Relaxed surfaces of Mg2Ni2H (Cmce)

Miller indices refer to the conventional cell with roughly a = 6.0 Å, b = 8.6 Å, c = 4.3 Å. A slab's termination, or an adsorbate's site, needn't be the most stable one. Unless it was free, the lattice is the bulk crystal's, which may come from another functional.

A (010) slab (6 H, 12 Mg and 12 Ni atoms), relaxed in r2SCAN:
30
Lattice="4.333 0 0 0 6.1211 0 0 0 27.3755" pbc="T T F"
H 3.977 0 7.218
Mg 0.833 1.493 8.105
Mg 0.833 4.628 8.105
Ni 3.029 0 8.45
Ni 2.938 3.061 8.533
Ni 1.184 3.061 10.228
Ni 1.223 0 10.304
Mg 3.365 1.525 10.496
Mg 3.365 4.596 10.496
H 2.287 0 11.54
H 0.164 3.061 11.495
Mg 1.233 1.538 12.571
Mg 1.233 4.583 12.571
Ni 3.419 0 12.689
Ni 3.415 3.061 12.705
Ni 1.253 0 14.687
Ni 1.249 3.061 14.671
Mg 3.4 1.538 14.804
Mg 3.4 4.583 14.804
H 0.12 0 15.836
H 2.331 3.061 15.88
Mg 1.199 1.525 16.879
Mg 1.199 4.596 16.879
Ni 3.389 0 17.072
Ni 3.351 3.061 17.148
Ni 0.771 3.061 18.843
Ni 0.863 0 18.926
Mg 2.999 1.493 19.271
Mg 2.999 4.628 19.271
H 1.81 0 20.157

A (010) slab (6 H, 12 Mg and 12 Ni atoms), relaxed in r2SCAN with the first 10 atoms held:
30
Lattice="4.333 0 0 0 6.1211 0 0 0 26.3049" pbc="T T F"
H 2.166 0 11.512
H 0 3.061 11.512
Mg 1.083 1.53 12.582
Mg 1.083 4.591 12.582
Ni 3.269 0 12.679
Ni 3.231 3.061 12.679
Ni 1.102 0 14.696
Ni 1.064 3.061 14.696
Mg 3.25 1.53 14.793
Mg 3.25 4.591 14.793
H 4.272 0 7.218
H 2.228 3.061 7.218
Mg 1.083 1.53 8.09
Mg 1.083 4.591 8.09
Ni 3.309 0 8.442
Ni 3.19 3.061 8.442
Ni 1.139 0 10.267
Ni 1.028 3.061 10.267
Mg 3.25 1.53 10.471
Mg 3.25 4.591 10.471
H 4.298 0 15.869
H 2.201 3.061 15.869
Mg 1.083 1.53 16.869
Mg 1.083 4.591 16.869
Ni 3.218 0 17.097
Ni 3.282 3.061 17.097
Ni 1.117 0 18.849
Ni 1.049 3.061 18.849
Mg 3.25 1.53 19.257
Mg 3.25 4.591 19.257

A (221) slab (20 H, 40 Mg and 40 Ni atoms), relaxed in r2SCAN:
100
Lattice="10.1687 0 0 -1.8826 10.4727 0 0 0 25.1582" pbc="T T F"
H 9.638 2.011 7.184
H 5.492 4.585 7.401
H 4.586 9.837 7.414
Mg 7.701 1.844 8.005
Mg 2.003 4.504 8.024
Mg 6.704 7.107 7.992
Mg 0.053 0.204 8.094
Mg -0.924 5.404 8.075
Mg 1.152 9.654 8.085
Mg 4.807 2.736 8.172
Mg 3.747 8.001 8.184
Ni 1.15 6.997 8.319
Ni -0.097 2.887 8.385
Ni 6.791 4.471 8.429
Ni -1.019 8.117 8.374
Ni 5.871 9.653 8.442
Ni 5.607 0.238 8.501
Ni 4.647 5.512 8.479
Ni 2.256 1.696 8.554
H 3.014 3.023 8.82
H 2.028 7.723 9.365
Ni -0.377 10.017 10.244
Ni 8.687 0.805 10.345
Ni 6.214 1.905 10.26
Mg 8.362 3.451 10.333
Ni 0.529 4.687 10.258
Ni 7.76 6.065 10.293
Ni 5.243 7.152 10.26
Mg 7.458 8.68 10.319
H 0.005 0.167 10.372
Mg 3.806 0.815 10.397
Ni 3.188 3.437 10.376
H -0.927 5.405 10.36
Mg 2.822 6.049 10.36
Mg -0.007 7.341 10.505
Ni 2.319 8.717 10.524
Mg 0.876 2.093 10.554
Mg 5.559 4.551 10.592
Mg 4.651 9.778 10.612
H 6.51 2.882 11.503
H 5.591 8.101 11.502
Mg -0.003 0.084 12.531
Ni 9.536 2.689 12.535
Mg 1.77 4.005 12.544
Mg -0.958 5.326 12.536
Ni 8.638 7.923 12.509
H 3.693 0.664 12.579
Mg 7.388 1.244 12.627
Ni 2.321 1.444 12.553
Mg 4.675 2.568 12.585
Ni 7.034 3.878 12.649
Ni 4.13 5.137 12.604
H 2.751 5.9 12.579
Mg 6.461 6.474 12.622
Ni 1.373 6.663 12.555
Mg 3.732 7.795 12.614
Ni 6.135 9.111 12.623
Mg 0.828 9.232 12.573
Ni 3.182 10.356 12.605
H -0.089 3.699 13.656
H -1.008 8.918 13.655
Mg 0.852 2.022 14.546
Ni 3.183 3.083 14.634
Mg -0.056 7.25 14.566
Mg 4.627 9.707 14.604
Mg 5.51 4.459 14.653
Mg 3.579 0.512 14.761
Ni 8.867 0.523 14.813
H 7.38 1.16 14.786
Mg 8.214 3.12 14.839
Mg 2.681 5.751 14.798
H 6.43 6.395 14.798
Mg 7.31 8.35 14.825
Ni 2.314 8.364 14.782
Ni 5.879 1.784 14.914
Ni 0.259 4.648 14.899
Ni 7.911 5.735 14.865
Ni 4.973 7.113 14.9
Ni -0.712 9.896 14.898
H 3.475 4.078 15.793
H 2.489 8.778 16.338
Ni 3.246 10.104 16.604
Ni 1.778 1.09 16.658
Ni -0.368 2.147 16.717
Ni 0.855 6.288 16.679
Ni -1.288 7.329 16.729
Ni 6.522 3.683 16.784
Ni 4.353 4.803 16.839
Ni 5.599 8.914 16.773
Mg 1.755 3.799 16.974
Mg 0.695 9.064 16.986
Mg 7.332 1.124 17.064
Mg 4.35 2.146 17.073
Mg 6.427 6.397 17.084
Mg 3.499 7.296 17.134
Mg 8.967 4.693 17.166
Mg 7.97 9.956 17.153
H 0.916 1.963 17.744
H 0.011 7.215 17.757
H 6.033 9.79 17.974

A (001) slab (12 H, 24 Mg and 24 Ni atoms), relaxed in r2SCAN:
60
Lattice="5.3203 0 0 -1.7221 10.0137 0 0 0 27.3189" pbc="T T F"
H 0.484 0.72 7.183
Mg 2.488 3.713 7.935
Mg -1.013 8.722 7.908
Mg 3.925 0.829 8.118
Mg 0.374 5.896 8.091
Ni 1.279 1.264 8.396
Ni -0.097 3.33 8.489
Ni 3.08 6.316 8.471
Ni 1.708 8.266 8.503
H 3.905 2.729 9.15
H 0.375 7.767 9.239
Ni 2.798 2.15 10.184
Ni 1.204 4.431 10.228
Ni -0.727 7.162 10.251
Ni 2.991 9.417 10.262
Mg 3.863 4.601 10.388
Mg 0.335 9.616 10.389
Mg 0.158 1.984 10.58
Mg 1.938 6.994 10.616
H 0.185 0.076 11.493
H 1.982 5.078 11.483
Mg 3.683 0.74 12.466
Mg 1.889 3.189 12.526
Mg 0.161 5.734 12.466
Mg 3.681 8.202 12.552
Ni 1.078 0.661 12.709
Ni 4.565 3.305 12.668
Ni 2.882 5.665 12.691
Ni 1.035 8.334 12.681
H 3.56 2.503 13.659
H 0.039 7.51 13.659
Ni 0.721 4.346 14.61
Ni -0.958 6.687 14.638
Ni 2.515 9.356 14.628
Ni 2.554 1.702 14.65
Mg -0.09 1.817 14.793
Mg 1.717 6.819 14.767
Mg 3.436 4.267 14.853
Mg -0.084 9.286 14.853
H 1.614 4.931 15.826
H 3.415 9.943 15.836
Mg 1.641 3.023 16.739
Mg 3.459 8.026 16.703
Mg 3.256 0.406 16.931
Mg -0.258 5.404 16.93
Ni 0.595 0.576 17.09
Ni 4.321 2.857 17.134
Ni 2.407 5.604 17.057
Ni 0.804 7.859 17.067
H -0.298 7.254 18.08
H 3.214 2.278 18.169
Ni 1.896 1.677 18.83
Ni 3.689 6.754 18.816
Ni 2.317 8.704 18.848
Ni 0.52 3.743 18.923
Mg 3.194 4.177 19.2
Mg -0.297 9.124 19.228
Mg 4.631 1.293 19.384
Mg 1.09 6.298 19.41
H 1.315 4.287 20.136

A (110) slab (6 H, 12 Mg and 12 Ni atoms), relaxed in r2SCAN:
30
Lattice="4.333 0 0 0 5.3203 0 0 0 28.1802" pbc="T T F"
H 4.065 0.151 7.048
Mg 1.129 1.74 7.218
Ni 0.932 4.503 7.573
Ni 3.336 0.766 8.394
Mg 3.194 3.491 8.391
Ni 1.043 2.701 9.595
Mg 1.142 0.076 9.806
H 2.197 3.537 10.338
Mg 3.283 1.791 10.929
Ni 3.327 4.477 10.978
Ni 1.148 0.862 12.212
Mg 1.127 3.55 12.204
H 0.028 1.795 12.845
Mg 3.288 0.028 13.45
Ni 3.261 2.737 13.509
Mg 1.122 1.81 14.73
Ni 1.095 4.421 14.671
H 2.194 0.042 15.335
Ni 3.315 0.976 15.968
Mg 3.293 3.608 15.976
Ni 1.16 2.681 17.202
Mg 1.117 0.046 17.251
H 0.031 3.621 17.843
Mg 3.309 1.762 18.375
Ni 3.209 4.457 18.585
Ni 1.169 1.071 19.786
Mg 1.028 3.667 19.789
Ni 3.099 2.655 20.608
Mg 3.296 0.098 20.962
H 1.899 1.686 21.132
